Relaxed structures from a DFT study of Co at the coincidence interface of Ru(0001) with Ti-terminated TiN(111)

They can include metastable forms and reference structures, such as a clean host or a free molecule. Learned potentials proposed many of the starting structures, and made any amorphous part.

A slab (CoN39Ru96Ti52, net moment 8.6 μB), relaxed in r2SCAN with the first 42 atoms held:
188
Lattice="10.8172 0 0 -5.4086 9.368 0 0 0 33.02" pbc="T T F"
N 9.146 0.509 12.517
N 1.241 1.209 12.483
N 4.123 1.935 12.506
N 7.038 2.648 12.53
N -0.829 3.342 12.506
N 2.091 4.081 12.517
N 4.997 4.837 12.53
N -2.904 5.509 12.53
N 5.836 7.718 12.506
N -2.106 8.404 12.517
N 0.021 6.216 12.559
N 2.923 7.017 12.559
N 0.777 9.129 12.559
Ti 0.005 0.037 13.664
Ti 2.873 0.724 13.664
Ti 5.772 1.468 13.702
Ti 8.705 2.208 13.712
Ti 0.844 2.865 13.664
Ti 3.782 3.613 13.712
Ti 6.649 4.331 13.696
Ti -1.25 5.003 13.702
Ti 1.758 5.74 13.688
Ti 4.608 6.523 13.702
Ti -3.357 7.173 13.712
Ti -0.503 7.863 13.688
Ti 2.466 8.76 13.688
Ru 1.241 1.209 15.93
Ru 3.972 1.2 15.915
Ru 6.758 1.179 15.923
Ru 9.415 1.167 15.922
Ru 2.525 3.518 15.922
Ru 5.323 3.512 15.897
Ru -0.117 3.578 15.915
Ru 8.022 3.593 15.897
Ru 3.865 5.813 15.923
Ru 6.602 5.89 15.897
Ru -1.492 6.002 15.923
Ru 5.276 8.216 15.915
Ru -2.811 8.309 15.922
Ru 1.175 5.907 16.024
Ru 2.613 8.171 16.024
Ru -0.067 8.285 16.024
Co -0.002 6.258 4.72
Ti 10.808 0.005 6.49
Ti 2.91 0.723 6.5
Ti 5.816 1.435 6.501
Ti 8.733 2.174 6.499
Ti 0.816 2.912 6.49
Ti 3.727 3.623 6.5
Ti 6.663 4.336 6.497
Ti -1.225 5.083 6.507
Ti 1.615 5.786 6.511
Ti 4.56 6.494 6.5
Ti -3.314 7.208 6.489
Ti -0.412 7.893 6.512
Ti 2.474 8.638 6.493
N 4.564 0.257 7.623
N 7.481 0.965 7.612
N -0.423 1.688 7.608
N 2.486 2.411 7.606
N 5.4 3.132 7.605
N 8.307 3.839 7.619
N 0.409 4.571 7.645
N 3.333 5.296 7.623
N 6.236 6.017 7.608
N -1.67 6.731 7.646
N 1.242 7.455 7.649
N 4.152 8.177 7.613
N -3.752 8.893 7.607
Ti 9.14 0.489 8.819
Ti 1.24 1.212 8.812
Ti 4.151 1.933 8.825
Ti 7.059 2.645 8.824
Ti -0.848 3.366 8.832
Ti 2.088 4.094 8.83
Ti 4.993 4.815 8.824
Ti -2.921 5.521 8.83
Ti 2.914 6.973 8.838
Ti 5.819 7.694 8.821
Ti -2.089 8.421 8.829
Ti 0.817 9.141 8.839
Ti -0.003 6.252 8.871
N 10.809 0.006 10.064
N 2.904 0.732 10.067
N 5.81 1.452 10.081
N 8.72 2.162 10.073
N 0.824 2.892 10.066
N 3.741 3.62 10.075
N 6.649 4.329 10.078
N -1.257 5.043 10.087
N 1.664 5.776 10.096
N 4.578 6.498 10.079
N -3.329 7.209 10.072
N -0.423 7.934 10.095
N 2.484 8.655 10.087
Ti 4.564 0.241 11.332
Ti 7.469 0.97 11.331
Ti -0.427 1.68 11.32
Ti 2.483 2.417 11.321
Ti 5.387 3.137 11.321
Ti 8.315 3.837 11.322
Ti 0.416 4.568 11.336
Ti 3.328 5.303 11.33
Ti 6.245 6.023 11.323
Ti -1.668 6.721 11.334
Ti 4.15 8.184 11.332
Ti -3.743 8.895 11.321
Ti 1.242 7.455 11.362
Ru -0.113 2.002 18.044
Ru 2.601 1.983 18.045
Ru 6.647 4.332 18.031
Ru -4.181 9.01 18.045
Ru 5.324 1.984 18.056
Ru 8.02 2.008 18.055
Ru 1.228 4.332 18.074
Ru 3.948 4.305 18.056
Ru -1.475 4.36 18.056
Ru 2.587 6.647 18.111
Ru -2.844 6.682 18.056
Ru -0.136 6.691 18.111
Ru 5.274 6.652 18.056
Ru -1.461 9.025 18.073
Ru 1.264 9.026 18.11
Ru 3.949 9.007 18.073
Ru 1.238 1.209 20.157
Ru 3.947 1.216 20.169
Ru 6.659 1.222 20.175
Ru 9.357 1.213 20.168
Ru 2.592 3.543 20.168
Ru 5.301 3.547 20.166
Ru -0.122 3.551 20.169
Ru 7.999 3.558 20.166
Ru -1.484 5.896 20.176
Ru 1.231 5.887 20.196
Ru 3.949 5.875 20.176
Ru 6.641 5.889 20.166
Ru -2.825 8.238 20.168
Ru -0.115 8.245 20.196
Ru 2.6 8.231 20.196
Ru 5.299 8.227 20.169
Ru -0.113 1.991 22.329
Ru 2.588 1.988 22.329
Ru 5.294 1.99 22.333
Ru 8.002 1.992 22.333
Ru -1.468 4.334 22.333
Ru 1.236 4.329 22.33
Ru 3.94 4.328 22.333
Ru 6.645 4.333 22.321
Ru -2.824 6.678 22.333
Ru -0.118 6.674 22.333
Ru 2.59 6.672 22.333
Ru 5.292 6.674 22.333
Ru -4.174 9.019 22.329
Ru -1.471 9.019 22.33
Ru 1.238 9.019 22.333
Ru 3.945 9.018 22.33
Ru 1.236 1.21 24.47
Ru 3.94 1.21 24.47
Ru 6.645 1.211 24.467
Ru 9.35 1.209 24.469
Ru -0.117 3.55 24.47
Ru 2.588 3.551 24.469
Ru 5.294 3.552 24.468
Ru 7.996 3.552 24.467
Ru -1.47 5.893 24.467
Ru 1.236 5.892 24.472
Ru 3.942 5.893 24.467
Ru 6.645 5.892 24.467
Ru -2.82 8.237 24.469
Ru -0.117 8.236 24.472
Ru 2.589 8.236 24.472
Ru 5.294 8.236 24.47
Ru -0.117 1.99 26.514
Ru 2.59 1.992 26.514
Ru 5.294 1.993 26.515
Ru 7.998 1.992 26.515
Ru -1.47 4.332 26.515
Ru 1.236 4.333 26.513
Ru 3.943 4.332 26.515
Ru 6.646 4.333 26.514
Ru -2.82 6.674 26.515
Ru -0.116 6.676 26.513
Ru 2.588 6.673 26.513
Ru 5.296 6.673 26.515
Ru -4.17 9.015 26.514
Ru -1.467 9.017 26.513
Ru 1.24 9.016 26.513
Ru 3.942 9.016 26.513
